Relaxed crystal structures

Cs3ReO5 (Cmcm), relaxed in r2SCAN+rVV10:
{"group": "Cmcm", "cell": {"a": 9.64, "b": 8.609, "c": 9.087}, "sites": [["Cs", "4c", 0, 0.1942, 0.25], ["Cs", "8e", 0.2703, 0, 0], ["Re", "4c", 0, 0.7446, 0.25], ["O", "4c", 0, 0.5367, 0.25], ["O", "8f", 0, 0.1588, 0.5751], ["O", "8g", 0.1919, 0.7531, 0.25]]}

BiReO4 (Cmcm), relaxed in r2SCAN+rVV10:
{"group": "Cmcm", "cell": {"a": 3.834, "b": 14.893, "c": 5.513}, "sites": [["Bi", "4c", 0, 0.3125, 0.25], ["Re", "4c", 0, 0.0834, 0.25], ["O", "4a", 0, 0, 0], ["O", "4c", 0, 0.5902, 0.25], ["O", "8f", 0, 0.1877, 0.0164]]}

TaReO6 (C2/m), relaxed in r2SCAN+rVV10:
{"group": "C2/m", "cell": {"a": 7.69, "b": 7.608, "c": 7.999, "beta": 103.53}, "sites": [["Ta", "4e", 0.25, 0.25, 0], ["Re", "4i", 0.2629, 0, 0.3636], ["O", "4g", 0, 0.2222, 0], ["O", "4i", 0.2662, 0, 0.961], ["O", "8j", 0.3158, 0.1937, 0.263], ["O", "4i", 1.0399, 0, 0.3426], ["O", "4i", 0.3593, 0, 0.5789]]}

NbReO6 (P21/m), relaxed in r2SCAN+rVV10:
{"group": "P2_1/m", "cell": {"a": 3.985, "b": 3.747, "c": 14.349, "beta": 96.46}, "sites": [["Nb", "2e", 0.1087, 0.25, 0.0958], ["Re", "2e", 0.27, 0.25, 0.3596], ["O", "2e", 0.0252, 0.75, 0.0579], ["O", "2e", 0.5546, 0.25, 0.0939], ["O", "2e", 0.11, 0.25, 0.2279], ["O", "2e", 0.6971, 0.25, 0.3545], ["O", "2e", 0.216, 0.75, 0.3498], ["O", "2e", 0.2334, 0.25, 0.4767]]}

NbReO6 (P-1), relaxed in r2SCAN+rVV10:
{"group": "P-1", "cell": {"a": 3.961, "b": 3.866, "c": 14.137, "alpha": 89.04, "beta": 96.91, "gamma": 90.33}, "sites": [["Nb", "2i", 0.1062, 0.244, 0.0937], ["Re", "2i", 0.2682, 0.3328, 0.3588], ["O", "2i", 0.0317, 0.7463, 0.0596], ["O", "2i", 0.5552, 0.2434, 0.0919], ["O", "2i", 0.1112, 0.2481, 0.2278], ["O", "2i", 0.6976, 0.2951, 0.3522], ["O", "2i", 0.2165, 0.7777, 0.3504], ["O", "2i", 0.2345, 0.2454, 0.4755]]}

VReO6 (Cm), relaxed in r2SCAN+rVV10:
{"group": "Cm", "cell": {"a": 8.649, "b": 6.872, "c": 7.762, "beta": 107.21}, "sites": [["V", "4b", 0.288, 0.2487, 0], ["Re", "2a", 0.2744, 0, 0.358], ["Re", "2a", 0.716, 0, 0.6215], ["O", "4b", -0.0305, 0.2574, -0.0011], ["O", "2a", 0.2159, 0, 0.9753], ["O", "2a", 0.7417, 0, 0.0244], ["O", "4b", 0.3166, 0.2193, 0.2608], ["O", "4b", 0.6827, 0.2103, 0.7366], ["O", "2a", 0.0744, 0, 0.3369], ["O", "2a", 0.9124, 0, 0.6268], ["O", "2a", 0.3704, 0, 0.5844], ["O", "2a", 0.6006, 0, 0.4003]]}

NbReO6 (P4mm), relaxed in r2SCAN+rVV10:
{"group": "P4mm", "cell": {"a": 5.332, "c": 4.003}, "sites": [["Re", "1a", 0, 0, 0.076], ["Nb", "1b", 0.5, 0.5, 0.9274], ["O", "1a", 0, 0, 0.503], ["O", "1b", 0.5, 0.5, 0.4849], ["O", "4d", 0.2391, 0.2391, -0.0019]]}

VReO6 (P1), relaxed in r2SCAN+rVV10:
{"group": "P1", "cell": {"a": 4.984, "b": 4.999, "c": 4.063, "alpha": 90.3, "beta": 90.37, "gamma": 89.78}, "sites": [["Re", "1a", 0.008, 0.004, 0.08], ["V", "1a", 0.5155, 0.499, 0.8993], ["O", "1a", 0.002, -0.0009, 0.5003], ["O", "1a", 0.5018, 0.4966, 0.5094], ["O", "1a", 0.1892, 0.3047, 0.0045], ["O", "1a", 0.6908, 0.1827, -0.0058], ["O", "1a", 0.8084, 0.6903, -0.0107], ["O", "1a", 0.3032, 0.8031, 0.0016]]}

VReO6 (P1), relaxed in r2SCAN:
{"group": "P1", "cell": {"a": 4.999, "b": 5.018, "c": 4.158, "alpha": 90.32, "beta": 90.41, "gamma": 89.74}, "sites": [["Re", "1a", 0.008, 0.004, 0.08], ["V", "1a", 0.5161, 0.499, 0.8957], ["O", "1a", 0.002, -0.0008, 0.4896], ["O", "1a", 0.5021, 0.4963, 0.5157], ["O", "1a", 0.1929, 0.2994, 0.0028], ["O", "1a", 0.6946, 0.1855, -0.0088], ["O", "1a", 0.8028, 0.6944, -0.0141], ["O", "1a", 0.2968, 0.7975, -0.0009]]}

VReO6 (P1), relaxed in r2SCAN+rVV10:
{"group": "P1", "cell": {"a": 4.984, "b": 4.999, "c": 6.409, "alpha": 89.98, "beta": 140.66, "gamma": 89.78}, "sites": [["Re", "1a", 0.053, 0.004, 0.09], ["V", "1a", 0.3647, 0.509, 0.9092], ["O", "1a", 0.4793, 0.0088, 0.5103], ["O", "1a", -0.0114, 0.5114, 0.5194], ["O", "1a", 0.162, 0.3177, -0.0007], ["O", "1a", 0.6794, 0.2049, 1.0116], ["O", "1a", 0.7963, 0.7034, 1.0145], ["O", "1a", 0.2843, 0.8253, 0.0042]]}

VReO6 (P1), relaxed in r2SCAN+rVV10:
{"group": "P1", "cell": {"a": 5.011, "b": 5.189, "c": 5.229, "alpha": 122.52, "beta": 119.27, "gamma": 87.78}, "sites": [["Re", "1a", 0.0495, 0.0455, 0.083], ["V", "1a", 0.582, 0.524, 0.0652], ["O", "1a", 0.1523, 0.2438, 0.5252], ["O", "1a", 0.8439, 0.7435, 0.5119], ["O", "1a", 0.2546, 0.3395, 0.1248], ["O", "1a", 0.6556, 0.138, -0.0816], ["O", "1a", 0.7499, 0.648, -0.073], ["O", "1a", 0.3247, 0.8199, 0.0958]]}

VReO6 (P21), relaxed in r2SCAN+rVV10:
{"group": "P2_1", "cell": {"a": 5.068, "b": 7.728, "c": 4.848, "beta": 89.32}, "sites": [["Re", "2a", 0.0063, 0.04, -0.0082], ["V", "2a", 0.506, 0.9452, 0.5057], ["O", "2a", -0.0209, 0.2518, 0.8909], ["O", "2a", 0.5174, 0.7491, 0.4033], ["O", "2a", 0.2961, 0.0434, 0.1874], ["O", "2a", 0.1834, 0.9515, 0.6874], ["O", "2a", 0.6986, 0.9476, 0.7992], ["O", "2a", 0.7902, 0.0389, 0.2888]]}

VReO6 (Pc), relaxed in r2SCAN+rVV10:
{"group": "Pc", "cell": {"a": 5.069, "b": 4.838, "c": 7.733, "beta": 93.09}, "sites": [["Re", "2a", 0.0063, 0.9923, 0.04], ["V", "2a", 0.4955, 0.5043, 0.9448], ["O", "2a", 1.0005, 0.8884, 0.2516], ["O", "2a", 0.4935, 0.4017, 0.7489], ["O", "2a", 0.3003, 0.1889, 0.0434], ["O", "2a", 0.1791, 0.6892, 0.9499], ["O", "2a", 0.6944, 0.7978, 0.9477], ["O", "2a", 0.7944, 0.2883, 0.0396]]}

VReO6 (Pc), relaxed in r2SCAN+rVV10:
{"group": "Pc", "cell": {"a": 7.002, "b": 5.168, "c": 5.401, "beta": 91.63}, "sites": [["Re", "2a", 0.005, 0.7606, 0.555], ["V", "2a", 0.503, 0.741, 0.3878], ["O", "2a", 0.2403, 0.8286, 0.4516], ["O", "2a", 0.7698, 0.6519, 0.4795], ["O", "2a", 0.0625, 0.42, 0.3156], ["O", "2a", 0.9486, 0.0548, 0.6871], ["O", "2a", 0.4631, 0.4855, 0.2162], ["O", "2a", 0.5462, 0.027, 0.6928]]}

VReO6 (R3), relaxed in r2SCAN+rVV10:
{"group": "R3", "cell": {"a": 4.974, "c": 13.139}, "sites": [["Re", "3a", 0, 0, 0.02], ["V", "3a", 0, 0, 0.5271], ["O", "9b", 0.601, -0.0001, 0.2502], ["O", "9b", 0.3929, 0.0002, 0.7489]]}
